Relaxed surfaces of VRh (Cmmm)

Miller indices refer to the conventional cell with roughly a = 5.8 Å, b = 6.7 Å, c = 2.8 Å. A slab's termination, or an adsorbate's site, needn't be the most stable one. Unless it was free, the lattice is the bulk crystal's, which may come from another functional.

A (110) slab (4 Rh and 4 V atoms), relaxed in RPBE:
8
Lattice="2.8127 0 0 0 4.4714 0 0 0 21.5121" pbc="T T F"
Rh 1.406 0.621 7.382
V 0 2.834 7.671
V 0 1.195 9.407
Rh 1.406 3.402 9.821
Rh 1.406 1.07 11.691
V 0 3.276 12.105
V 0 1.637 13.841
Rh 1.406 3.851 14.13

A (110) slab with H added as an adsorbate (1 H, 8 Rh and 8 V atoms), relaxed in RPBE with the first 8 atoms held:
17
Lattice="2.8127 4.4714 0 -2.8127 4.4714 0 0 0 21.5121" pbc="T T F"
Rh -1.406 5.092 6.132
Rh 1.406 5.092 6.132
V 0 2.834 6.421
V 0 7.306 6.421
V 0 1.195 8.157
V 0 5.667 8.157
Rh -1.406 3.402 8.571
Rh 1.406 3.402 8.571
Rh -1.406 5.55 10.452
Rh 1.406 5.536 10.458
V -0.006 3.286 10.847
V 0.006 7.758 10.847
V 0.004 1.666 12.604
V -0.004 6.137 12.604
Rh -1.406 3.882 12.863
Rh 1.406 3.922 12.893
H 1.406 2.39 13.807

A (110) slab with H added as an adsorbate (1 H, 8 Rh and 8 V atoms), relaxed in RPBE with the first 8 atoms held:
17
Lattice="2.8127 4.4714 0 -2.8127 4.4714 0 0 0 21.5121" pbc="T T F"
Rh -1.406 5.092 6.132
Rh 1.406 5.092 6.132
V 0 2.834 6.421
V 0 7.306 6.421
V 0 1.195 8.157
V 0 5.667 8.157
Rh -1.406 3.402 8.571
Rh 1.406 3.402 8.571
Rh -1.406 5.512 10.435
Rh 1.406 5.517 10.43
V 0.001 3.259 10.876
V -0.001 7.731 10.876
V 0.003 1.557 12.602
V -0.004 6.028 12.602
Rh -1.406 3.799 12.924
Rh 1.406 3.677 12.974
H 1.406 5.395 13.725

A (110) slab with H added as an adsorbate (1 H, 8 Rh and 8 V atoms), relaxed in RPBE with the first 8 atoms held:
17
Lattice="2.8127 4.4714 0 -2.8127 4.4714 0 0 0 21.5121" pbc="T T F"
Rh -1.406 5.092 6.132
Rh 1.406 5.092 6.132
V 0 2.834 6.421
V 0 7.306 6.421
V 0 1.195 8.157
V 0 5.667 8.157
Rh -1.406 3.402 8.571
Rh 1.406 3.402 8.571
Rh -1.402 5.547 10.455
Rh 1.402 5.547 10.455
V 0 3.274 10.835
V 0 7.778 10.836
V 0 1.62 12.61
V 0 6.197 12.6
Rh -1.382 3.909 12.887
Rh 1.382 3.909 12.887
H 0 3.12 13.886

A (110) slab with N added as an adsorbate (1 N, 8 Rh and 8 V atoms), relaxed in RPBE with the first 8 atoms held:
17
Lattice="2.8127 4.4714 0 -2.8127 4.4714 0 0 0 21.5121" pbc="T T F"
Rh -1.406 5.092 6.132
Rh 1.406 5.092 6.132
V 0 2.834 6.421
V 0 7.306 6.421
V 0 1.195 8.157
V 0 5.667 8.157
Rh -1.406 3.402 8.571
Rh 1.406 3.402 8.571
Rh 1.406 5.557 10.413
Rh -1.406 5.557 10.453
V -0.019 3.326 10.853
V 0.019 7.798 10.853
V -0.006 1.567 12.69
V 0.006 6.039 12.69
Rh -1.406 3.679 12.941
Rh 1.406 3.9 12.897
N -1.406 6.4 13.759
